Relaxed surfaces of Cu4AuAsLi2Cl (P4/nmm)

Miller indices refer to the conventional cell with roughly a = 3.8 Å, c = 18.9 Å. A slab's termination, or an adsorbate's site, needn't be the most stable one. Unless it was free, the lattice is the bulk crystal's, which may come from another functional.

A (001) slab (2 As, 2 Au, 2 Cl, 8 Cu and 4 Li atoms), relaxed in r2SCAN:
18
Lattice="3.77 0 0 0 3.77 0 0 0 30.6021" pbc="T T F"
Cl 2.827 2.827 7.047
Li 0.942 0.942 7.308
Li 2.827 2.827 9.429
As 0.942 0.942 10.059
Cu 2.827 0.942 11.573
Cu 0.942 2.827 11.573
Cu 0.942 0.942 13.429
Au 2.827 2.827 13.477
Cu 2.827 0.942 15.301
Cu 0.942 2.827 15.301
Au 0.942 0.942 17.125
Cu 2.827 2.827 17.173
Cu 2.827 0.942 19.029
Cu 0.942 2.827 19.029
As 2.827 2.827 20.544
Li 0.942 0.942 21.173
Li 2.827 2.827 23.294
Cl 0.942 0.942 23.555
